Relaxed surfaces of Ba2GaTaO6 (P63mc)

Miller indices refer to the conventional cell with roughly a = 5.8 Å, c = 18.8 Å. A slab's termination, or an adsorbate's site, needn't be the most stable one. Unless it was free, the lattice is the bulk crystal's, which may come from another functional.

A (10-10) slab (24 Ba, 12 Ga, 72 O and 12 Ta atoms), relaxed in r2SCAN:
120
Lattice="5.7482 0 0 0 18.7947 0 0 0 30.7526" pbc="T T F"
O 5.743 0.141 7.462
O 5.735 9.497 7.784
Ba 0.11 11.84 8.61
Ba 5.664 16.356 8.588
Ba 0.006 4.797 8.709
O 2.883 4.712 8.781
O 2.93 16.665 8.803
Ta 0.004 1.167 8.932
Ga 0.012 8.29 9.02
O 2.761 11.594 8.989
O 1.482 2.256 9.302
O 4.284 2.264 9.31
O 1.407 7.091 9.455
O 4.363 7.088 9.466
O 1.368 14.333 9.475
O 4.183 14.133 9.563
Ga 2.878 3.325 10.232
Ta 2.881 6.045 10.225
Ta 2.806 15.359 10.156
Ba 2.897 9.493 10.331
O 0.001 18.709 10.292
Ga 2.963 12.634 10.443
Ba 2.876 18.683 10.476
O 0.02 9.294 10.634
O 1.536 4.687 10.98
O 4.218 4.688 10.987
O 1.446 16.497 11.243
O 4.335 16.46 11.222
O 1.389 11.657 11.4
O 4.389 11.663 11.359
O 2.812 14.018 11.798
O 2.877 2.277 11.902
Ba 5.738 14.091 11.944
O 2.874 7.015 11.956
Ba 0.001 2.649 12.094
Ba 0.004 6.928 12.104
Ga 5.737 17.535 12.058
Ta 0.026 10.507 12.184
O 1.432 0.017 12.806
O 4.305 0.004 12.804
O 1.444 9.363 13
O 4.302 9.369 12.982
Ta 2.871 1.092 13.643
Ba 2.877 4.718 13.642
Ba 2.875 16.216 13.604
O 0.004 16.463 13.725
O 0.008 4.713 13.813
Ga 2.884 8.273 13.752
O 5.741 11.627 13.846
Ba 2.875 11.97 13.758
O 1.465 2.313 14.419
O 4.289 2.307 14.418
O 1.457 7.058 14.546
O 4.3 7.059 14.542
O 4.433 14.083 14.644
O 1.311 14.078 14.658
O 2.87 18.782 15.235
Ga 0 3.287 15.32
Ba 0 18.783 15.3
Ta 0.004 5.995 15.38
Ga 0 12.685 15.432
Ta 5.745 15.393 15.372
Ba 0 9.385 15.452
O 2.878 9.385 15.518
O 1.316 4.685 16.108
O 4.437 4.681 16.095
O 1.448 16.457 16.211
O 4.291 16.456 16.207
O 1.459 11.704 16.334
O 4.283 11.711 16.333
O 0.007 2.23 16.907
O 5.74 14.11 16.939
Ba 2.873 2.572 16.994
O 5.744 7.065 17.027
Ga 2.865 17.67 17.001
Ba 2.874 6.819 17.148
Ta 2.878 10.489 17.109
Ba 2.871 14.115 17.111
O 1.446 18.767 17.771
O 4.304 18.761 17.753
O 1.443 9.401 17.949
O 4.316 9.414 17.947
Ta 5.722 1.11 18.569
Ba 5.744 16.326 18.649
Ga 0.011 8.138 18.694
Ba 5.747 12.046 18.659
Ba 0.01 4.694 18.809
O 2.874 16.412 18.797
O 2.871 11.674 18.85
O 2.936 4.621 18.954
O 1.359 2.266 19.393
O 4.359 2.26 19.353
O 1.414 7.063 19.53
O 4.302 7.099 19.51
O 1.531 14.086 19.766
O 4.212 14.084 19.773
O 5.728 18.691 20.119
Ga 2.785 3.237 20.309
Ba 2.872 9.285 20.277
Ba 2.851 0.096 20.422
O 5.747 9.311 20.461
Ga 2.871 12.722 20.521
Ta 2.867 15.442 20.527
Ta 2.942 5.962 20.597
O 1.566 4.736 21.19
O 4.38 4.935 21.278
O 1.385 16.486 21.287
O 4.342 16.488 21.298
O 1.465 11.661 21.443
O 4.266 11.654 21.451
Ga 5.736 17.687 21.733
O 2.988 2.196 21.764
Ta 5.744 10.564 21.82
O 2.818 7.268 21.949
O 2.865 14.109 21.971
Ba 5.743 14.194 22.044
Ba 5.639 2.442 22.143
Ba 0.085 6.959 22.165
O 0.013 0.1 22.968
O 0.005 9.538 23.291

A (10-10) slab (24 Ba, 12 Ga, 72 O and 12 Ta atoms), relaxed in r2SCAN:
120
Lattice="5.7482 0 0 0 18.7947 0 0 0 34.0976" pbc="T T F"
O 2.874 16.558 7.963
Ba 0 16.225 8.074
O 2.874 11.6 8.225
Ba 0 12.065 8.198
O 1.504 14.229 8.882
O 4.244 14.229 8.882
Ta 2.874 15.597 9.534
O 0 9.649 9.558
Ba 2.874 9.569 9.605
Ga 2.874 12.821 9.635
O 1.35 16.548 10.432
O 4.398 16.548 10.432
O 1.383 11.774 10.595
O 4.365 11.774 10.595
O 2.874 14.159 11.132
Ta 0 10.465 11.259
Ba 0 14.071 11.325
Ga 0 17.504 11.485
O 1.496 9.392 12.044
O 4.252 9.392 12.044
O 1.443 18.683 12.143
O 4.306 18.683 12.143
O 0 4.711 12.803
Ba 2.874 4.625 12.86
Ba 2.874 12.005 12.936
Ba 2.874 16.145 12.932
Ta 2.874 0.859 12.989
Ga 2.874 8.459 13.039
O 0 11.616 13.04
O 0 16.396 13.039
O 1.535 2.267 13.536
O 4.214 2.267 13.536
O 1.514 7.095 13.582
O 4.234 7.095 13.582
O 1.311 14.059 13.965
O 4.438 14.059 13.965
Ga 0 3.253 14.233
Ta 0 6.023 14.23
Ba 0 9.403 14.564
O 2.874 9.454 14.644
Ga 0 12.63 14.637
Ba 0 18.746 14.584
O 2.874 18.741 14.587
Ta 0 15.34 14.746
O 1.309 4.682 15.06
O 4.439 4.682 15.06
O 1.46 16.445 15.509
O 4.289 16.445 15.509
O 1.455 11.702 15.56
O 4.293 11.702 15.56
O 0 7.034 16.033
O 0 2.223 16.067
Ba 2.874 2.593 16.097
Ba 2.874 6.883 16.07
Ta 2.874 10.529 16.331
O 0 14.12 16.278
Ga 2.874 17.55 16.391
Ba 2.874 14.069 16.455
O 1.428 18.748 17.047
O 4.32 18.748 17.047
O 1.446 9.351 17.051
O 4.302 9.351 17.051
Ba 0 4.672 17.643
Ga 0 8.152 17.706
Ta 0 1.132 17.766
O 2.874 4.723 17.819
O 2.874 11.621 18.03
Ba 0 11.99 18.001
Ba 0 16.281 18.028
O 2.874 16.431 18.065
O 1.419 2.305 18.537
O 4.329 2.305 18.537
O 1.415 7.047 18.589
O 4.334 7.047 18.589
O 1.565 14.08 19.038
O 4.183 14.08 19.038
Ta 2.874 5.942 19.352
Ba 2.874 0.006 19.534
O 0 0.056 19.454
Ga 2.874 3.233 19.46
O 0 9.343 19.511
Ba 2.874 9.349 19.513
Ga 2.874 12.65 19.864
Ta 2.874 15.421 19.867
O 1.563 4.662 20.133
O 4.185 4.662 20.133
O 1.36 16.492 20.515
O 4.388 16.492 20.515
O 1.34 11.664 20.562
O 4.409 11.664 20.562
O 2.874 2.218 21.057
O 2.874 6.999 21.059
Ta 0 10.257 21.109
Ga 0 17.856 21.059
Ba 0 2.608 21.161
Ba 0 6.747 21.166
Ba 0 14.022 21.238
O 2.874 14.108 21.294
O 1.432 9.285 21.955
O 4.317 9.285 21.955
O 1.378 18.79 22.054
O 4.37 18.79 22.054
Ga 2.874 8.106 22.612
Ta 2.874 1.068 22.838
Ba 2.874 4.673 22.773
O 0 4.761 22.966
O 1.491 2.376 23.502
O 4.257 2.376 23.502
O 1.524 7.151 23.666
O 4.224 7.151 23.666
Ba 0 0.172 24.493
O 2.874 0.252 24.54
Ga 0 3.424 24.463
Ta 0 6.2 24.563
O 1.37 4.832 25.216
O 4.378 4.832 25.216
O 0 2.203 25.872
Ba 2.874 2.668 25.9
Ba 2.874 6.827 26.023
O 0 7.16 26.135

A (11-20) slab (32 Ba, 16 Ga, 96 O and 16 Ta atoms), relaxed in r2SCAN with the first 64 atoms held:
160
Lattice="9.9562 0 0 0 18.7947 0 0 0 27.3075" pbc="T T F"
Ba 0 0.005 12.217
Ta 6.637 1.098 12.217
O 8.275 2.285 12.217
Ba 3.319 2.572 12.217
Ga 0 3.289 12.217
O 1.517 4.703 12.217
Ba 6.637 4.687 12.217
Ta 0 6.008 12.217
Ba 3.319 6.917 12.217
O 8.29 7.081 12.217
Ga 6.637 8.269 12.217
Ba 0 9.402 12.217
O 4.96 9.39 12.217
Ta 3.319 10.495 12.217
O 1.682 11.682 12.217
Ba 6.637 11.97 12.217
Ga 0 12.687 12.217
Ba 3.319 14.084 12.217
O 8.439 14.1 12.217
Ta 0 15.406 12.217
Ba 6.637 16.314 12.217
O 1.666 16.478 12.217
Ga 3.319 17.667 12.217
O 4.996 18.787 12.217
O 9.198 4.703 13.53
O 0.758 14.1 13.53
O 5.819 2.285 13.634
O 5.811 7.081 13.648
O 2.498 9.39 13.638
O 4.137 11.682 13.634
O 4.145 16.478 13.648
O 7.458 18.787 13.638
O 0.841 2.285 13.673
O 0.833 7.081 13.659
O 7.476 9.39 13.67
O 9.115 11.682 13.673
O 9.123 16.478 13.659
O 2.48 18.787 13.67
O 4.22 4.703 13.777
O 5.737 14.1 13.777
Ba 4.978 0.005 15.091
Ta 1.659 1.098 15.091
O 3.296 2.285 15.091
Ba 8.297 2.572 15.091
Ga 4.978 3.289 15.091
Ba 1.659 4.687 15.091
O 6.495 4.703 15.091
Ta 4.978 6.008 15.091
Ba 8.297 6.917 15.091
O 3.312 7.081 15.091
Ga 1.659 8.269 15.091
Ba 4.978 9.402 15.091
O 9.938 9.39 15.091
Ta 8.297 10.495 15.091
O 6.66 11.682 15.091
Ba 1.659 11.97 15.091
Ga 4.978 12.687 15.091
O 3.461 14.1 15.091
Ba 8.297 14.084 15.091
Ta 4.978 15.406 15.091
Ba 1.659 16.314 15.091
O 6.644 16.478 15.091
Ga 8.297 17.667 15.091
O 0.018 18.787 15.091
O 5.801 7.146 7.97
O 4.155 16.544 7.97
O 2.342 0.014 8.066
O 7.614 9.411 8.066
O 0.66 2.494 8.198
O 4.084 4.631 8.159
O 9.296 11.891 8.198
O 5.873 14.029 8.159
Ta 4.901 6.088 9.125
Ta 5.055 15.485 9.125
Ta 1.535 1.194 9.2
O 3.131 7.214 9.153
Ta 8.422 10.591 9.2
O 6.825 16.611 9.153
Ba 4.718 0.024 9.258
Ba 1.729 4.622 9.31
Ba 8.129 7.137 9.257
O 0.223 9.338 9.255
Ba 5.238 9.422 9.258
Ba 8.227 14.019 9.31
Ba 1.827 16.534 9.257
O 9.733 18.736 9.255
Ba 8.311 2.657 9.409
O 6.372 4.675 9.359
Ba 1.645 12.055 9.409
O 3.584 14.072 9.359
O 3.24 2.274 9.464
O 6.716 11.671 9.464
Ga 4.763 3.472 9.583
Ga 1.675 8.273 9.641
Ga 5.193 12.869 9.583
Ga 8.281 17.671 9.641
O 5.807 2.266 10.703
O 0.818 7.037 10.738
O 5.704 7.088 10.731
O 4.149 11.663 10.703
O 9.138 16.434 10.738
O 4.252 16.486 10.731
O 7.396 0.048 10.758
O 9.192 4.733 10.838
O 4.075 4.767 10.776
O 7.536 9.31 10.797
O 2.56 9.445 10.758
O 0.764 14.131 10.838
O 5.881 14.164 10.776
O 2.42 18.707 10.797
O 0.755 2.229 10.869
O 9.201 11.627 10.869
O 5.733 2.229 16.439
O 4.223 11.627 16.439
O 2.418 0.048 16.549
O 4.214 4.733 16.469
O 9.053 4.767 16.532
O 2.558 9.31 16.51
O 7.538 9.445 16.549
O 5.742 14.131 16.469
O 0.903 14.164 16.532
O 7.398 18.707 16.51
O 0.829 2.266 16.605
O 5.796 7.037 16.57
O 0.726 7.088 16.576
O 9.128 11.663 16.605
O 4.16 16.434 16.57
O 9.23 16.486 16.576
Ga 9.741 3.472 17.725
Ga 6.653 8.273 17.666
Ga 0.215 12.869 17.725
Ga 3.303 17.671 17.666
O 8.218 2.274 17.843
O 1.738 11.671 17.843
Ba 3.333 2.657 17.898
O 1.394 4.675 17.949
Ba 6.623 12.055 17.898
O 8.563 14.072 17.949
Ba 9.696 0.024 18.049
Ba 6.707 4.622 17.998
Ba 0.26 9.422 18.049
Ba 3.249 14.019 17.998
Ta 6.513 1.194 18.107
Ba 3.151 7.137 18.05
O 5.201 9.338 18.053
Ta 3.443 10.591 18.107
Ba 6.805 16.534 18.05
O 4.755 18.736 18.053
Ta 9.88 6.088 18.183
O 8.109 7.214 18.155
Ta 0.077 15.485 18.183
O 1.847 16.611 18.155
O 5.638 2.494 19.109
O 9.062 4.631 19.149
O 4.318 11.891 19.109
O 0.894 14.029 19.149
O 7.32 0.014 19.241
O 2.636 9.411 19.241
O 0.823 7.146 19.338
O 9.133 16.544 19.338

A (11-24) slab (40 Ba, 20 Ga, 120 O and 20 Ta atoms), relaxed in r2SCAN with the first 82 atoms held:
200
Lattice="9.9562 0 0 0 22.032 0 0 0 29.2651" pbc="T T F"
Ga 6.637 1.055 12.213
Ga 3.319 12.071 12.213
Ba 0 2.022 12.804
O 4.96 2.011 12.797
O 4.137 4.706 12.784
O 9.115 4.726 12.751
O 3.461 7.529 12.804
Ba 8.297 7.516 12.795
O 4.145 10.311 12.814
O 9.123 10.305 12.823
Ba 0 13.038 12.804
O 4.996 13.027 12.797
O 0.841 15.742 12.751
O 5.819 15.722 12.784
Ba 1.659 18.532 12.795
O 6.495 18.545 12.804
O 0.833 21.321 12.823
O 5.811 21.327 12.814
Ta 3.319 2.954 13.374
Ta 6.637 13.97 13.374
Ta 4.978 8.643 13.485
Ta 4.978 19.659 13.485
O 5.737 6.844 13.924
O 4.22 17.86 13.924
O 2.498 1.27 14.01
O 7.476 1.253 14.037
O 1.682 3.966 13.993
Ba 1.659 9.418 13.959
O 6.644 9.558 14.045
O 2.48 12.269 14.037
O 7.458 12.286 14.01
O 8.275 14.982 13.993
Ba 8.297 20.434 13.959
O 3.312 20.574 14.045
Ba 6.637 4.212 14.144
O 0.758 6.715 14.135
Ba 3.319 15.228 14.144
O 9.198 17.731 14.135
Ga 0 4.824 14.518
Ga 0 15.84 14.518
Ga 8.297 10.571 14.665
Ga 1.659 21.587 14.665
O 9.938 0.511 15.249
O 4.137 3.227 15.203
O 9.115 3.207 15.236
Ba 3.319 6.016 15.247
O 0.018 11.527 15.249
O 0.841 14.223 15.236
O 5.819 14.243 15.203
Ba 6.637 17.032 15.247
Ba 4.978 0.522 15.256
O 8.439 6.029 15.255
O 4.145 8.805 15.275
O 9.123 8.811 15.266
Ba 4.978 11.538 15.256
O 1.517 17.045 15.255
O 0.833 19.827 15.266
O 5.811 19.821 15.275
Ta 8.297 1.454 15.826
Ta 1.659 12.47 15.826
Ta 0 7.143 15.937
Ta 0 18.159 15.937
O 6.66 2.467 16.445
O 0.758 5.344 16.376
Ba 6.637 7.918 16.411
O 3.296 13.483 16.445
O 9.198 16.36 16.376
Ba 3.319 18.934 16.411
O 1.666 8.058 16.496
O 2.48 10.786 16.462
O 7.458 10.769 16.489
O 8.29 19.074 16.496
O 2.498 21.785 16.489
O 7.476 21.802 16.462
Ba 1.659 2.712 16.595
O 5.737 5.215 16.587
Ba 8.297 13.728 16.595
O 4.22 16.231 16.587
Ga 4.978 3.324 16.97
Ga 4.978 14.34 16.97
Ga 3.319 9.072 17.116
Ga 6.637 20.088 17.116
O 5.609 2.15 7.912
O 4.347 13.166 7.912
O 3.335 10.674 8.206
O 6.622 21.69 8.206
Ba 8.138 1.721 8.607
Ba 1.819 12.737 8.607
Ta 5.071 0.524 8.686
Ta 4.885 11.54 8.686
O 5.903 9.921 8.938
O 4.053 20.937 8.938
O 3.143 1.802 9.163
O 7.469 4.213 9.184
O 6.813 12.818 9.163
O 2.487 15.229 9.184
Ba 6.534 7.434 9.313
O 0.745 9.323 9.303
Ba 3.422 18.45 9.313
O 9.211 20.338 9.303
Ga 1.633 2.337 9.991
Ba 4.945 3.64 10.037
Ga 9.839 7.823 9.96
Ga 8.323 13.353 9.991
Ba 5.011 14.656 10.037
Ga 0.118 18.839 9.96
O 0.104 3.42 10.189
O 9.273 6.15 10.151
O 9.852 14.436 10.189
O 0.684 17.166 10.151
O 0.702 0.733 10.326
O 4.241 6.281 10.29
Ba 3.303 8.956 10.286
O 9.255 11.749 10.326
O 5.716 17.297 10.29
Ba 6.653 19.972 10.286
O 5.675 0.826 10.461
O 8.408 8.935 10.493
O 4.281 11.842 10.461
O 1.548 19.951 10.493
Ta 8.31 4.414 10.818
Ta 1.647 15.43 10.818
Ta 0.046 10.17 11.036
Ta 9.911 21.186 11.036
O 7.563 2.72 11.494
O 6.781 5.501 11.503
Ba 6.644 10.883 11.471
O 1.712 10.977 11.544
O 2.394 13.736 11.494
O 3.175 16.517 11.503
Ba 3.312 21.899 11.471
O 8.244 21.993 11.544
O 2.434 2.801 11.631
O 0.791 8.258 11.6
O 7.522 13.817 11.631
O 9.165 19.274 11.6
O 5.76 8.267 11.677
O 4.196 19.283 11.677
Ba 1.719 5.685 11.778
Ba 8.238 16.701 11.778
Ga 4.986 6.305 12.013
Ga 4.97 17.321 12.013
O 4.177 1.73 17.617
Ba 9.852 10.111 17.641
O 5.779 12.746 17.617
Ba 0.104 21.127 17.641
O 9.11 1.785 17.659
Ba 8.279 4.476 17.691
O 9.108 7.246 17.726
O 4.853 10.083 17.742
O 0.846 12.801 17.659
Ba 1.677 15.492 17.691
O 0.848 18.262 17.726
O 5.103 21.099 17.742
O 3.507 4.49 17.797
O 6.449 15.506 17.797
O 4.213 7.324 17.871
O 5.743 18.34 17.871
Ta 3.436 0.014 18.342
Ta 6.521 11.03 18.342
Ta 5.075 5.625 18.565
Ta 4.881 16.641 18.565
O 1.8 1.044 18.807
O 2.288 9.317 18.821
O 8.156 12.06 18.807
O 7.668 20.333 18.821
O 5.825 3.784 18.853
O 7.242 9.28 18.864
O 4.132 14.8 18.853
O 2.715 20.296 18.864
Ba 6.67 1.059 19.08
Ba 1.687 6.282 19.066
Ba 3.286 12.075 19.08
Ba 8.269 17.298 19.066
O 6.798 6.554 19.162
O 3.158 17.57 19.162
Ga 8.219 7.798 19.302
Ga 1.737 18.814 19.302
Ga 0.168 1.783 19.351
Ga 9.789 12.799 19.351
O 0.628 3.528 19.48
O 9.328 14.544 19.48
O 4.234 0.421 19.998
O 5.722 11.437 19.998
O 9.296 0.325 20.077
Ba 3.361 3.008 20.069
O 4.105 5.673 20.146
O 0.66 11.341 20.077
Ba 6.595 14.024 20.069
O 5.851 16.689 20.146
O 9.685 8.447 20.163
O 0.271 19.463 20.163
Ba 4.746 8.661 20.414
Ba 5.21 19.677 20.414
Ta 1.535 9.47 20.547
Ta 8.421 20.486 20.547
O 2.232 7.862 21.116
O 7.724 18.878 21.116
O 2.952 10.434 21.234
O 7.005 21.45 21.234

A (0001) slab (16 Ba, 8 Ga, 48 O and 8 Ta atoms), relaxed in r2SCAN with the first 42 atoms held:
80
Lattice="5.7482 0 0 0 9.9562 0 0 0 34.5947" pbc="T T F"
Ga 0 0 12.317
Ga 2.874 4.978 12.317
O 1.314 0.758 13.731
O 4.435 0.758 13.731
Ba 0 3.319 13.715
O 2.874 3.461 13.731
O 1.56 5.737 13.731
O 4.188 5.737 13.731
Ba 2.874 8.297 13.715
O 0 8.439 13.731
Ta 0 0 15.036
Ta 2.874 4.978 15.036
Ba 2.874 1.659 15.945
Ba 0 6.637 15.945
O 0 1.666 16.109
O 1.432 4.145 16.109
O 4.317 4.145 16.109
O 2.874 6.644 16.109
O 1.443 9.123 16.109
O 4.306 9.123 16.109
Ga 0 3.319 17.297
Ga 2.874 8.297 17.297
Ba 0 0 18.43
O 2.874 0.018 18.418
O 1.453 2.48 18.418
O 4.295 2.48 18.418
O 0 4.996 18.418
Ba 2.874 4.978 18.43
O 1.421 7.458 18.418
O 4.327 7.458 18.418
Ta 2.874 1.659 19.523
Ta 0 6.637 19.523
O 1.456 0.841 20.71
O 4.292 0.841 20.71
O 2.874 3.296 20.71
O 1.418 5.819 20.71
O 4.33 5.819 20.71
O 0 8.275 20.71
Ba 0 3.319 20.998
Ba 2.874 8.297 20.998
Ga 0 0 21.715
Ga 2.874 4.978 21.715
Ga 0 6.661 8.696
Ba 0 0.238 8.836
O 1.506 7.534 8.817
O 4.242 7.534 8.817
O 0 4.921 8.865
Ba 2.874 4.679 8.974
O 1.38 2.529 9.119
O 4.368 2.529 9.119
O 2.874 9.902 9.108
Ta 0 3.25 10.14
Ta 2.874 8.38 10.117
O 0 1.655 11.34
O 1.418 4.199 11.323
O 4.33 4.199 11.323
O 2.874 6.627 11.252
O 1.421 9.066 11.284
O 4.327 9.066 11.284
Ba 2.874 1.677 11.459
Ba 0 6.606 11.826
Ba 2.874 1.687 22.916
O 0 1.505 23.133
O 1.564 4.141 23.075
O 4.184 4.141 23.075
O 2.874 6.481 23.094
Ba 0 6.607 23.195
O 1.345 9.212 23.181
O 4.403 9.212 23.181
Ta 2.874 5.016 24.46
Ta 0 9.844 24.473
Ba 0 3.491 25.156
O 1.456 5.758 25.387
O 4.292 5.758 25.387
Ba 2.874 8.078 25.431
O 0 8.296 25.437
O 2.874 3.317 25.617
O 1.379 0.778 25.709
O 4.369 0.778 25.709
Ga 2.874 1.618 26.018
